Relaxed structures: P213 RuSi(110) on P-3m1 Nd2O2Se(01-11)

2 cells of RuSi(110) on 2 of Nd2O2Se(01-11), with [1-1-1] along [2-1-10]; the film is strained by +4.8% and −4.7% in the plane and −0.7% along its normal. The learned potential PET-MAD placed the film on the substrate, for up to three pairs of terminations. DFT then relaxed up to 6 Å on each side of the interface, with the rest of the substrate held and the rest of the film rigid, and the same atoms of each slab alone.

The interface (24 Nd, 24 O, 56 Ru, 12 Se and 56 Si atoms), relaxed in r2SCAN+rVV10:
172
Lattice="-7.9811 0 0 1.9953 -7.8274 0 0 0 56" pbc="T T F"
O -5.989 -4.557 7.412
O -1.998 -4.557 7.412
Se -3.993 -0.203 7.928
Se -0.002 -0.203 7.928
Nd -3.996 -5.628 7.985
Nd -0.005 -5.628 7.985
Nd -5.989 -2.488 8.379
Nd -1.998 -2.488 8.379
O -3.991 -3.516 9.177
O 0 -3.516 9.177
O -3.992 -6.144 10.359
O -0.002 -6.144 10.359
Nd -5.99 -7.215 11.14
Nd -1.999 -7.215 11.14
Se -5.988 -1.695 11.311
Se -1.997 -1.695 11.311
Nd -3.992 -4.022 11.495
Nd -0.002 -4.022 11.495
O -5.986 -5.101 12.28
O -1.995 -5.101 12.28
O -5.986 -7.701 13.569
O -1.995 -7.701 13.569
Nd -5.986 -0.924 14.335
Nd -1.995 -0.924 14.335
Se -3.991 -3.25 14.475
Se 0 -3.25 14.475
Nd -5.986 -5.575 14.614
Nd -1.995 -5.575 14.614
O -3.991 -6.627 15.381
O 0 -6.627 15.381
O -5.986 -1.399 16.669
O -1.995 -1.399 16.669
Nd -3.991 -2.45 17.436
Nd 0 -2.45 17.436
Se -5.986 -4.776 17.576
Se -1.995 -4.776 17.576
Nd -3.991 -7.101 17.715
Nd 0 -7.101 17.715
O -3.991 -0.325 18.482
O 0 -0.325 18.482
O -4.008 -2.941 19.772
O 0.034 -2.936 19.764
Nd -1.987 -3.994 20.506
Nd -5.979 -3.991 20.606
Se -3.991 -6.303 20.726
Se 0.018 -6.309 20.724
Nd -4.02 -0.809 20.805
Nd 0.044 -0.809 20.798
O -1.974 -1.828 21.474
O -5.992 -1.879 21.635
O -1.977 -4.406 22.818
O -6.003 -4.45 22.991
Nd -0.02 -5.582 23.679
Nd -1.952 -2.191 23.734
Se -3.979 -0.015 23.69
Nd -3.906 -5.431 23.761
Se -7.946 -0.045 23.844
Nd -6.003 -2.308 24.035
O -3.886 -3.119 24.594
O -0.121 -3.413 24.705
Si -0.848 -3.973 26.129
Si -3.494 -7.556 26.191
Si -3.63 -3.1 26.319
Ru -7.627 -0.897 26.518
Si -6.236 -6.576 26.681
Ru -2.747 -5.284 26.686
Ru -2.351 -0.61 27.343
Ru -5.348 -4.514 27.384
Ru -5.004 -1.611 27.506
Ru -0.084 -5.58 27.567
Si -6.935 -2.925 28.079
Si -1.946 -7.019 28.246
Ru -1.294 -3.051 28.191
Ru -4.319 -6.995 28.355
Si -0.474 -0.772 28.774
Si -3.532 -4.735 28.875
Si -3.256 -1.783 29.227
Si -6.269 -5.676 29.277
Si -0.725 -4.724 29.823
Ru -5.259 -3.158 29.937
Si -5.749 -0.856 29.902
Ru -0.27 -7.073 29.967
Ru -2.926 -6.478 30.721
Ru -2.593 -3.592 30.739
Ru 0.079 -2.549 30.668
Ru -5.615 -7.516 30.783
Ru 1.158 -5.043 31.497
Ru -3.83 -1.129 31.497
Si -4.471 -4.964 31.57
Si -1.478 -1.05 31.57
Si -1.048 -6.689 32.157
Si -6.036 -2.776 32.157
Si -3.775 -7.68 32.573
Si -0.782 -3.766 32.573
Si -6.25 -6.696 33.147
Si -3.257 -2.783 33.147
Ru -2.753 -5.102 33.231
Ru 0.24 -1.188 33.231
Ru -5.421 -4.518 33.971
Ru -2.428 -0.604 33.971
Ru -0.104 -5.555 34.057
Ru -5.093 -1.641 34.057
Ru -4.329 -7 34.8
Ru -1.336 -3.086 34.8
Si -1.976 -6.921 34.872
Si -6.965 -3.007 34.872
Si -3.542 -4.733 35.46
Si -0.549 -0.819 35.46
Si -6.269 -5.723 35.875
Si -3.276 -1.809 35.875
Si -0.763 -4.74 36.449
Si -5.752 -0.826 36.449
Ru -0.259 -7.059 36.533
Ru -5.247 -3.145 36.533
Ru -2.927 -6.474 37.274
Ru 0.066 -2.561 37.274
Ru -5.591 -7.512 37.359
Ru -2.599 -3.598 37.359
Ru 1.158 -5.043 38.102
Ru -3.83 -1.129 38.102
Si -4.471 -4.964 38.174
Si -1.478 -1.05 38.174
Si -1.048 -6.689 38.762
Si -6.036 -2.776 38.762
Si -3.775 -7.68 39.178
Si -0.782 -3.766 39.178
Si -6.25 -6.696 39.751
Ru -2.753 -5.102 39.835
Si -3.257 -2.783 39.751
Ru 0.24 -1.188 39.835
Ru -5.421 -4.518 40.576
Ru -2.428 -0.604 40.576
Ru -0.104 -5.555 40.661
Ru -5.093 -1.641 40.661
Ru -4.329 -7 41.404
Ru -1.336 -3.086 41.404
Si -1.976 -6.921 41.476
Si -6.965 -3.007 41.476
Si -3.542 -4.733 42.064
Si -0.549 -0.819 42.064
Si -6.269 -5.723 42.48
Si -3.276 -1.809 42.48
Ru -0.259 -7.059 43.138
Si -0.763 -4.74 43.053
Ru -5.247 -3.145 43.138
Si -5.752 -0.826 43.053
Ru -5.592 -7.499 43.948
Ru -2.925 -6.462 43.865
Ru -2.599 -3.586 43.948
Ru 0.068 -2.548 43.865
Ru 1.138 -5.049 44.695
Ru -3.85 -1.135 44.695
Si -4.492 -4.932 44.756
Si -1.499 -1.018 44.756
Si -0.987 -6.671 45.375
Si -5.975 -2.757 45.375
Si -3.791 -7.627 45.77
Si -0.798 -3.713 45.77
Ru -2.698 -5.114 46.326
Ru 0.295 -1.201 46.326
Si 1.672 -6.659 46.464
Si -3.317 -2.745 46.464
Ru -5.322 -4.44 47.092
Ru -2.329 -0.526 47.092
Ru -0.132 -5.439 47.277
Ru -5.12 -1.526 47.277
Si -2.061 -7.009 47.874
Si -7.049 -3.096 47.874
Ru -4.44 -6.96 47.966
Ru -1.447 -3.046 47.966
Si -3.382 -4.689 48.517
Si -0.389 -0.775 48.517

The strained slab of P213 RuSi(110) alone (56 Ru and 56 Si atoms), relaxed in r2SCAN+rVV10:
112
Lattice="-7.9811 0 0 1.9953 -7.8274 0 0 0 35.84" pbc="T T F"
Si -3.774 -7.505 6.679
Si -0.781 -3.592 6.679
Si 1.691 -6.803 7.303
Ru -2.696 -5.188 7.282
Si -3.297 -2.889 7.303
Ru 0.297 -1.274 7.282
Ru -5.28 -4.54 7.971
Ru -2.287 -0.626 7.971
Ru -0.037 -5.455 8.134
Ru -5.025 -1.541 8.134
Si -1.925 -7.001 8.73
Si -6.913 -3.087 8.73
Ru -4.321 -7.003 8.927
Ru -1.328 -3.089 8.927
Si -3.465 -4.773 9.47
Si -0.472 -0.859 9.47
Si -6.239 -5.705 9.841
Si -3.246 -1.792 9.841
Ru -0.24 -7.095 10.528
Si -0.71 -4.778 10.473
Ru -5.228 -3.181 10.528
Si -5.698 -0.864 10.473
Ru -2.888 -6.508 11.307
Ru 0.104 -2.594 11.307
Ru -5.576 -7.541 11.382
Ru -2.583 -3.628 11.382
Ru 1.188 -5.075 12.101
Ru -3.8 -1.161 12.101
Si -4.44 -4.996 12.174
Si -1.447 -1.082 12.174
Si -1.018 -6.722 12.762
Si -6.006 -2.808 12.762
Si -3.745 -7.712 13.177
Si -0.752 -3.798 13.177
Si -6.22 -6.729 13.751
Ru -2.723 -5.135 13.835
Si -3.227 -2.815 13.751
Ru 0.27 -1.221 13.835
Ru -5.39 -4.55 14.575
Ru -2.397 -0.636 14.575
Ru -0.074 -5.587 14.661
Ru -5.062 -1.673 14.661
Ru -4.299 -7.032 15.404
Ru -1.306 -3.118 15.404
Si -1.946 -6.953 15.476
Si -6.934 -3.039 15.476
Si -3.512 -4.765 16.064
Si -0.519 -0.851 16.064
Si -6.239 -5.755 16.479
Si -3.246 -1.841 16.479
Ru -0.228 -7.091 17.137
Si -0.733 -4.772 17.053
Ru -5.217 -3.178 17.137
Si -5.721 -0.858 17.053
Ru -2.896 -6.507 17.878
Ru 0.097 -2.593 17.878
Ru -5.561 -7.544 17.963
Ru -2.568 -3.63 17.963
Ru 1.188 -5.075 18.706
Ru -3.8 -1.161 18.706
Si -4.44 -4.996 18.778
Si -1.447 -1.082 18.778
Si -1.018 -6.722 19.366
Si -6.006 -2.808 19.366
Si -3.745 -7.712 19.782
Si -0.752 -3.798 19.782
Si -6.22 -6.729 20.355
Ru -2.723 -5.135 20.44
Si -3.227 -2.815 20.355
Ru 0.27 -1.221 20.44
Ru -5.39 -4.55 21.18
Ru -2.397 -0.636 21.18
Ru -0.074 -5.587 21.265
Ru -5.062 -1.673 21.265
Ru -4.299 -7.032 22.008
Ru -1.306 -3.118 22.008
Si -1.946 -6.953 22.08
Si -6.934 -3.039 22.08
Si -3.512 -4.765 22.668
Si -0.519 -0.851 22.668
Si -6.239 -5.755 23.084
Si -3.246 -1.841 23.084
Ru -0.228 -7.091 23.742
Si -0.733 -4.772 23.657
Ru -5.217 -3.178 23.742
Si -5.721 -0.858 23.657
Ru -2.894 -6.494 24.469
Ru 0.099 -2.58 24.469
Ru -5.562 -7.532 24.552
Ru -2.569 -3.618 24.552
Ru 1.168 -5.081 25.299
Ru -3.82 -1.167 25.299
Si -4.461 -4.964 25.36
Si -1.468 -1.05 25.36
Si -0.956 -6.703 25.979
Si -5.944 -2.789 25.979
Si -3.761 -7.659 26.374
Si -0.768 -3.745 26.374
Ru -2.668 -5.147 26.93
Ru -7.656 -1.233 26.93
Si 1.702 -6.691 27.068
Si -3.286 -2.777 27.068
Ru -5.292 -4.472 27.696
Ru -2.299 -0.559 27.696
Ru -0.102 -5.472 27.881
Ru -5.09 -1.558 27.881
Si -2.031 -7.042 28.478
Si -7.019 -3.128 28.478
Ru -4.41 -6.992 28.57
Ru -1.417 -3.079 28.57
Si -3.352 -4.721 29.121
Si -0.359 -0.808 29.121
